Relaxed surfaces of La5Si2Os2Sb2O3Br (P4mm)

Miller indices refer to the conventional cell with roughly a = 4.2 Å, c = 37.2 Å. A slab's termination, or an adsorbate's site, needn't be the most stable one. Unless it was free, the lattice is the bulk crystal's, which may come from another functional.

A (001) slab (2 Br, 10 La, 6 O, 4 Os, 4 Sb and 4 Si atoms), relaxed in r2SCAN+rVV10 with the first 20 atoms held:
30
Lattice="4.1707 0 0 0 4.1707 0 0 0 51.2698" pbc="T T F"
Sb 2.085 2.085 13.879
La 0 0 16.045
O 2.085 0 17.239
O 0 2.085 17.239
La 2.085 2.085 18.366
Sb 0 0 20.661
La 2.085 2.085 22.231
Sb 0 0 24.286
La 2.085 2.085 25.914
Si 0 0 27.212
Os 2.085 0 28.357
Os 0 2.085 28.357
Si 2.085 2.085 29.518
La 0 0 30.912
Si 2.085 2.085 32.283
Os 2.085 0 33.442
Os 0 2.085 33.442
Si 0 0 34.578
La 2.085 2.085 35.906
Sb 0 0 37.482
Br 0 0 7.733
La 2.085 2.085 9.308
O 2.085 0 10.486
O 0 2.085 10.486
La 0 0 11.647
La 2.085 2.085 39.631
O 2.085 0 40.796
O 0 2.085 40.796
La 0 0 41.976
Br 2.085 2.085 43.55

A (101) slab (6 Br, 30 La, 18 O, 12 Os, 12 Sb and 12 Si atoms), relaxed in r2SCAN+rVV10 with the first 30 atoms held:
90
Lattice="4.1707 0 0 0 37.8704 0 0 0 27.6991" pbc="T T F"
La 2.085 8.029 11.985
Sb 0 26.788 11.965
O 0 9.169 12.111
Br 2.085 11.797 12.402
Sb 0 30.39 12.365
Si 0 33.298 12.687
La 2.085 15.308 12.791
Os 2.085 34.436 12.813
O 0 16.463 12.919
La 0 36.976 13.094
Sb 2.085 19.817 13.291
Os 2.085 1.621 13.373
Si 0 2.749 13.498
O 0 23.156 13.661
Sb 0 5.636 13.818
La 2.085 24.277 13.785
O 2.085 8.94 14.184
La 2.085 28.118 14.211
La 0 10.138 14.317
La 2.085 31.779 14.617
Br 0 13.565 14.696
Os 0 34.207 14.886
O 2.085 16.234 14.992
Si 2.085 35.361 15.013
La 0 17.41 15.122
Si 2.085 0.239 15.318
Os 0 1.391 15.446
La 0 21.74 15.602
La 2.085 3.84 15.717
O 2.085 22.926 15.734
La 2.085 8.215 8.095
O 0 9.202 8.131
Br 2.085 12.251 8.099
Sb 0 27.679 8.092
Sb 0 30.415 8.238
Si 0 34.558 8.239
La 0 37.668 8.617
O 0 16.381 8.715
Os 2.085 35.304 8.74
La 2.085 15.39 8.778
Si 0 3.063 9.173
Os 2.085 1.957 9.281
Sb 0 5.869 9.396
O 0 24.005 9.564
La 2.085 24.992 9.685
O 2.085 9.364 10.044
La 0 10.562 10.043
La 2.085 32.6 10.105
Sb 2.085 20.122 10.44
La 2.085 28.857 10.427
Br 0 13.867 10.669
Os 0 34.753 10.71
O 2.085 16.468 10.772
La 0 17.649 10.828
Si 2.085 35.93 10.977
Si 2.085 0.636 11.215
Os 0 1.813 11.293
La 2.085 4.219 11.41
La 0 22.461 11.355
O 2.085 23.629 11.567
La 2.085 7.575 16.206
Sb 0 26.227 16.225
O 0 8.723 16.278
Br 2.085 11.419 16.44
Sb 0 30.242 16.784
Si 0 32.991 16.898
La 2.085 14.739 16.958
O 0 15.928 17.011
Os 2.085 34.086 17.012
La 0 36.537 17.311
Os 2.085 1.147 17.54
Si 0 2.277 17.626
Sb 2.085 19.404 17.62
O 0 22.827 17.751
La 2.085 23.919 17.804
La 2.085 28.148 17.771
Sb 0 5.009 18.163
O 2.085 8.837 18.291
La 0 9.818 18.279
Br 0 12.972 18.961
O 2.085 15.985 18.954
La 0 16.948 18.979
Os 0 34.001 19.021
La 2.085 32.065 19.31
Si 2.085 35.092 19.346
La 0 21.41 19.469
Os 0 0.924 19.57
Si 2.085 37.665 19.584
O 2.085 22.458 19.694
La 2.085 3.079 19.851

A (114) slab (8 Br, 40 La, 24 O, 16 Os, 16 Sb and 16 Si atoms), relaxed in r2SCAN+rVV10 with the first 49 atoms held:
120
Lattice="5.8983 0 0 0 39.4453 0 0 0 27.7922" pbc="T T F"
Os 1.475 1.115 11.702
Os 4.424 1.115 11.702
Si 2.949 36.374 11.935
Sb 2.949 27.041 12.101
La 0 7.488 12.154
La 0 17.596 12.231
La 0 37.704 12.352
O 1.475 23.334 12.484
O 4.424 23.334 12.484
La 0 28.539 12.57
Si 2.949 39.013 12.762
La 2.949 9.734 12.857
Sb 2.949 19.687 12.886
Os 1.475 34.825 12.995
Os 4.424 34.825 12.995
Sb 2.949 30.5 13.185
Br 0 11.105 13.287
O 1.475 16.026 13.284
O 4.424 16.026 13.284
Si 0 1.758 13.448
La 0 21.754 13.534
La 0 32.054 13.671
La 2.949 3.025 13.846
O 1.475 8.142 13.904
O 4.424 8.142 13.904
Br 2.949 13.023 13.889
Si 2.949 33.292 14.06
La 2.949 23.969 14.228
Sb 0 4.529 14.317
La 0 14.476 14.344
Os 1.475 0.233 14.516
Os 4.424 0.233 14.516
Si 0 35.492 14.749
Sb 0 26.159 14.915
La 2.949 6.606 14.968
La 2.949 16.714 15.045
La 2.949 36.822 15.166
O 1.475 22.452 15.298
O 4.424 22.452 15.298
La 2.949 27.657 15.384
Si 0 38.131 15.576
La 0 8.852 15.672
Sb 0 18.805 15.7
Os 1.475 33.943 15.809
Os 4.424 33.943 15.809
Sb 0 29.618 15.999
Br 2.949 10.223 16.102
O 1.475 15.144 16.099
O 4.424 15.144 16.099
Si 0.011 3.407 7.724
La 2.964 4.579 8.12
Sb 0.009 6.098 8.133
O 1.151 9.666 8.6
Os 1.489 2.053 8.916
Os 4.417 2.063 8.917
La 2.903 25.916 9.063
Si 0.001 37.409 9.146
La 2.686 8.349 9.348
La 2.95 38.673 9.329
Sb 5.891 28.09 9.358
La 2.874 18.302 9.74
O 1.539 24.386 9.744
O 4.275 24.406 9.784
Si 0.001 0.469 9.926
La 0.092 10.68 10.147
La 2.952 29.662 10.128
Sb 0.001 31.627 10.231
Os 1.468 35.931 10.209
Os 4.43 35.932 10.209
Br 3.027 11.929 10.252
La 2.949 33.378 10.473
O 1.514 16.913 10.605
O 4.242 16.906 10.557
Sb 5.161 20.39 10.597
Si 2.948 2.626 10.659
La 2.929 22.768 10.759
La 5.898 3.854 10.894
O 4.416 9.027 10.978
Br 0.034 13.862 11.027
O 1.488 9.013 11.201
Si 0 34.31 11.187
Sb 2.946 5.461 11.379
La 5.873 24.886 11.39
La 2.935 15.294 11.567
Si 2.949 0.75 16.334
La 2.888 20.996 16.438
O 4.439 7.316 16.615
Br 5.889 12.046 16.572
La 2.949 31.209 16.61
La 0.003 1.863 16.839
O 1.476 7.198 16.832
Si 0 32.418 16.84
La 5.845 23.239 16.973
La 2.943 13.576 17.168
Sb 2.936 3.38 17.307
Os 1.435 38.617 17.323
Os 4.464 38.617 17.323
Si 2.949 34.603 17.573
La 5.666 5.648 17.667
La 5.892 15.731 17.811
Sb 2.951 25.512 17.812
Sb 2.185 18.129 17.995
O 4.428 21.668 18.026
La 0.007 27.073 18.034
O 1.256 21.651 18.057
La 0 35.849 18.171
La 3.086 8.019 18.446
Si 2.949 37.173 18.364
Os 1.463 33.017 18.583
Os 4.436 33.017 18.583
O 1.35 14.046 18.78
O 4.519 14.051 18.809
La 5.782 20.248 18.858
Br 0.078 9.301 18.995
O 4.246 6.394 19.137
Sb 2.95 28.905 19.241
La 0 30.555 19.424
La 5.891 12.551 19.539
Si 2.949 31.682 19.795
Br 2.978 11.2 19.854

A (100) slab (6 Br, 30 La, 18 O, 12 Os, 12 Sb and 12 Si atoms), relaxed in r2SCAN+rVV10 with the first 30 atoms held:
90
Lattice="4.1707 0 0 0 37.64 0 0 0 26.0668" pbc="T T F"
La 0 0.024 11.991
Os 2.085 2.555 11.991
Si 0 3.691 11.991
Sb 0 6.595 11.991
O 2.085 9.919 11.991
La 0 11.125 11.991
Br 0 14.572 11.991
O 2.085 17.257 11.991
La 0 18.44 11.991
La 0 22.797 11.991
O 2.085 23.991 11.991
Sb 0 27.414 11.991
Sb 0 31.039 11.991
Si 0 33.964 11.991
Os 2.085 35.109 11.991
Si 2.085 1.396 14.076
Os 0 2.555 14.076
La 2.085 5.019 14.076
La 2.085 8.771 14.076
O 0 9.919 14.076
Br 2.085 12.562 14.076
La 2.085 16.095 14.076
O 0 17.257 14.076
Sb 2.085 20.631 14.076
O 0 23.991 14.076
La 2.085 25.119 14.076
La 2.085 28.983 14.076
La 2.085 32.667 14.076
Os 0 35.109 14.076
Si 2.085 36.27 14.076
Sb 0 6.215 7.535
La 0 0.041 7.59
Sb 0 31.586 7.602
Si 0 34.309 7.625
Si 0 3.524 7.702
Br 0 14.407 7.708
Os 2.085 2.402 7.874
O 2.085 10.22 7.925
Os 2.085 35.393 7.867
La 0 11.195 8.019
O 2.085 17.393 8.014
O 2.085 23.806 7.965
La 0 18.352 8.098
La 0 22.829 8.084
Sb 0 27.562 9.07
La 2.085 29.823 9.615
La 2.085 4.895 9.814
La 2.085 8.741 9.847
Sb 2.085 20.596 9.779
La 2.085 32.998 9.759
Si 2.085 1.33 9.949
Os 0 2.496 9.903
O 0 9.902 9.901
La 2.085 15.967 9.874
La 2.085 25.173 9.943
Os 0 35.248 9.91
Br 2.085 12.607 10.033
O 0 17.144 9.953
O 0 23.972 9.968
Si 2.085 36.404 9.971
Br 0 14.428 16.035
O 2.085 9.939 16.134
La 0 0.029 16.239
Os 2.085 2.508 16.188
Si 0 3.624 16.18
La 0 11.15 16.227
O 2.085 17.003 16.221
La 0 22.898 16.176
O 2.085 24.12 16.172
Sb 0 27.351 16.161
Si 0 34.109 16.204
Os 2.085 35.209 16.203
La 0 18.187 16.286
Sb 0 31.358 16.414
Sb 0 6.419 16.507
Sb 2.085 20.563 16.976
La 2.085 29.366 17.623
La 2.085 8.716 18.01
O 0 9.659 18.044
La 2.085 15.731 18.089
La 2.085 25.203 18.098
Os 0 2.416 18.201
O 0 24.267 18.191
Os 0 35.316 18.219
O 0 16.698 18.266
Si 2.085 1.331 18.435
Br 2.085 12.54 18.417
Si 2.085 36.426 18.437
La 2.085 4.385 18.539
La 2.085 33.435 18.71

A (105) slab (6 Br, 30 La, 18 O, 12 Os, 12 Sb and 12 Si atoms), relaxed in r2SCAN+rVV10 with the first 53 atoms held:
90
Lattice="4.1707 0 0 0 43.0307 0 0 0 30.392" pbc="T T F"
O 2.085 9.032 12.086
O 2.085 0.591 12.178
Si 2.085 30.716 12.18
La 2.085 22.321 12.296
Os 2.085 35.159 12.257
La 0 10.067 12.659
La 0 1.646 12.762
Si 0 36.153 12.808
Si 0 27.688 12.886
La 2.085 7.004 13.347
Sb 0 19.937 13.36
Os 2.085 28.69 13.441
La 2.085 41.607 13.446
O 0 15.932 13.525
Si 2.085 33.135 13.52
O 0 8.021 13.91
O 0 42.611 14.002
La 2.085 16.919 14.072
La 2.085 25.543 14.081
Os 0 34.149 14.081
Sb 0 38.693 14.215
Br 0 4.662 14.433
La 0 30.924 14.679
La 0 13.877 14.771
Sb 0 23.108 15.116
Br 2.085 1.893 15.283
O 2.085 14.922 15.349
Os 0 27.679 15.265
La 2.085 36.304 15.276
Sb 2.085 10.972 15.545
O 2.085 7.01 15.734
Si 2.085 28.695 15.828
O 2.085 41.601 15.826
La 2.085 20.299 15.945
Os 2.085 33.138 15.905
La 0 8.045 16.308
La 0 42.656 16.41
Si 0 25.667 16.534
Si 0 34.132 16.456
La 2.085 4.983 16.995
Sb 0 17.916 17.008
Os 2.085 26.668 17.089
La 2.085 39.586 17.094
O 0 13.911 17.173
Si 2.085 31.114 17.168
O 0 6 17.558
La 2.085 14.898 17.72
La 2.085 23.521 17.73
Os 0 32.127 17.73
O 0 40.59 17.65
Sb 0 36.672 17.863
Br 0 2.641 18.081
La 0 28.903 18.327
Sb 0 26.057 8.609
La 2.085 23.66 8.946
Si 0 30.486 9.202
Sb 0 21.42 9.763
Os 2.085 31.031 9.913
O 0 17.623 9.979
La 2.085 27.914 10.309
La 2.085 18.648 10.386
La 0 33.23 10.845
La 0 15.664 11.254
Sb 0 25.055 11.394
Br 2.085 3.927 11.631
Os 0 29.768 11.577
O 2.085 16.707 11.672
Sb 2.085 12.789 12.256
La 0 11.932 18.42
Os 0 25.596 18.847
Sb 2.085 9.122 18.893
O 2.085 12.959 18.909
Br 2.085 42.943 18.893
La 2.085 34.207 18.982
O 2.085 5.104 19.396
Si 2.085 26.564 19.514
O 2.085 39.698 19.542
Os 2.085 31.03 19.552
La 0 6.139 19.843
La 0 40.711 20.018
Si 0 32.028 20.094
La 2.085 3.081 20.632
La 2.085 37.667 20.639
Si 2.085 28.929 20.84
O 0 4.114 21.066
O 0 38.623 21.119
Os 0 29.979 21.285
Sb 0 34.307 21.648
Br 0 0.709 21.727
La 2.085 31.859 22.444

A (102) slab (6 Br, 30 La, 18 O, 12 Os, 12 Sb and 12 Si atoms), relaxed in r2SCAN+rVV10 with the first 32 atoms held:
90
Lattice="4.1707 0 0 0 38.5532 0 0 0 27.6463" pbc="T T F"
Os 2.085 34.278 11.682
O 2.085 15.946 11.892
La 2.085 7.21 12.092
La 0 17.101 12.148
La 0 36.772 12.235
O 0 8.33 12.34
La 2.085 27.846 12.393
Os 2.085 0.689 12.783
Br 2.085 10.911 12.912
Si 0 1.798 13.029
La 0 21.355 13.091
La 2.085 31.442 13.19
O 2.085 22.52 13.349
Sb 0 4.634 13.657
La 2.085 14.36 13.676
Os 0 33.826 13.718
O 0 15.495 13.928
Si 2.085 34.96 13.97
Sb 0 25.862 14.089
O 2.085 7.879 14.376
La 0 9.056 14.637
Si 2.085 37.66 14.568
Sb 2.085 18.789 14.658
Os 0 0.238 14.819
Sb 0 29.401 14.874
La 2.085 2.644 15.352
Br 0 12.422 15.383
O 0 22.069 15.385
Si 0 32.258 15.507
La 2.085 23.17 15.629
Os 2.085 33.375 15.754
O 2.085 15.044 15.964
O 2.085 16.671 7.995
La 0 37.957 8.195
La 2.085 7.844 8.252
La 0 17.696 8.311
O 0 8.817 8.393
Os 2.085 1.512 8.74
Br 2.085 11.884 8.723
Si 0 2.629 8.797
La 2.085 33.106 8.89
La 2.085 28.69 9.007
Sb 0 5.345 9.266
La 0 22.208 9.26
O 2.085 23.144 9.381
La 2.085 15.027 9.719
Os 0 34.933 9.741
O 0 16.13 9.875
Si 2.085 36.006 9.85
Sb 0 26.593 10.015
O 2.085 8.76 10.31
Sb 2.085 19.589 10.303
La 0 9.964 10.448
Si 2.085 38.534 10.52
Sb 0 30.561 10.572
Os 0 1.116 10.731
La 2.085 3.528 11.173
Br 0 13.258 11.379
O 0 22.957 11.353
Si 0 33.224 11.412
La 2.085 24.12 11.56
La 0 16.119 16.245
La 2.085 6.338 16.278
O 0 7.448 16.441
La 0 35.813 16.371
La 2.085 27.014 16.606
Br 2.085 10.111 16.862
Os 2.085 38.292 16.859
Si 0 0.85 17.091
La 2.085 30.558 17.353
Sb 2.085 18.294 17.482
La 0 20.788 17.458
O 2.085 21.913 17.566
La 2.085 13.45 17.723
Os 0 32.885 17.806
Sb 0 3.481 17.934
O 0 14.418 17.92
Sb 0 25.086 18.006
Si 2.085 34.038 18.08
O 2.085 7.358 18.452
La 0 8.364 18.56
Si 2.085 36.661 18.723
Os 0 37.774 18.816
Sb 0 28.602 19.182
La 2.085 1.353 19.383
Br 0 11.308 19.573
O 0 21.926 19.571
La 2.085 22.963 19.551
Si 0 31.262 19.61
Os 2.085 32.356 19.693

A (105) slab (6 Br, 30 La, 18 O, 12 Os, 12 Sb and 12 Si atoms), relaxed in r2SCAN+rVV10 with the first 34 atoms held:
90
Lattice="4.1707 0 0 0 43.0307 0 0 0 26.5063" pbc="T T F"
La 0 10.067 11.241
La 0 1.646 11.344
Si 0 36.153 11.39
Si 0 27.688 11.468
La 2.085 7.004 11.929
Sb 0 19.937 11.942
Os 2.085 28.69 12.023
La 2.085 41.607 12.028
O 0 15.932 12.107
Si 2.085 33.135 12.102
O 0 8.021 12.492
O 0 42.611 12.584
La 2.085 16.919 12.654
La 2.085 25.543 12.663
Os 0 34.149 12.663
Sb 0 38.693 12.797
Br 0 4.662 13.015
La 0 30.924 13.261
La 0 13.877 13.353
Sb 0 23.108 13.699
Os 0 27.679 13.847
Br 2.085 1.893 13.865
O 2.085 14.922 13.931
La 2.085 36.304 13.858
Sb 2.085 10.972 14.127
O 2.085 7.01 14.316
Si 2.085 28.695 14.41
O 2.085 41.601 14.408
La 2.085 20.299 14.527
Os 2.085 33.138 14.488
La 0 8.045 14.89
Si 0 34.132 15.038
La 0 42.656 14.993
Si 0 25.667 15.116
Si 0 29.961 7.846
Si 2.085 35.653 8.238
La 2.085 9.043 8.475
O 0 17.318 8.457
Os 2.085 30.8 8.51
La 2.085 0.402 8.599
O 0 9.904 8.813
La 2.085 18.345 8.877
O 0 1.216 8.991
Br 0 6.705 9.032
La 2.085 27.754 8.982
Os 0 35.879 9.057
Sb 0 40.694 9.077
Sb 0 20.982 9.249
La 0 33.045 9.313
La 2.085 38.333 9.835
La 0 15.445 9.875
Sb 0 25.301 10
Br 2.085 3.772 10.212
Os 0 29.761 10.244
O 2.085 16.569 10.283
O 2.085 9.01 10.677
O 2.085 0.536 10.832
Os 2.085 35.171 10.829
Sb 2.085 12.766 10.858
La 2.085 22.685 10.891
Si 2.085 30.784 10.863
La 2.085 39.47 15.509
La 2.085 4.929 15.624
Sb 0 17.818 15.555
Os 2.085 26.658 15.666
Si 2.085 31.045 15.657
O 0 14.05 15.758
O 0 6.046 16.123
O 0 40.497 16.119
La 2.085 15.039 16.229
Os 0 32.059 16.261
Sb 0 36.488 16.509
La 2.085 23.676 16.631
Br 0 2.823 16.757
Sb 2.085 9.481 17.091
La 0 12.135 17.051
La 0 28.833 17.202
Sb 0 21.273 17.373
O 2.085 13.17 17.535
Os 0 25.997 17.46
La 2.085 34.105 17.522
La 2.085 19.057 17.77
Br 2.085 42.775 17.849
O 2.085 39.55 17.928
O 2.085 5.716 18.034
Os 2.085 31.033 18.011
La 0 6.557 18.249
Si 2.085 26.239 18.286
La 0 40.386 18.316
Si 0 31.891 18.663
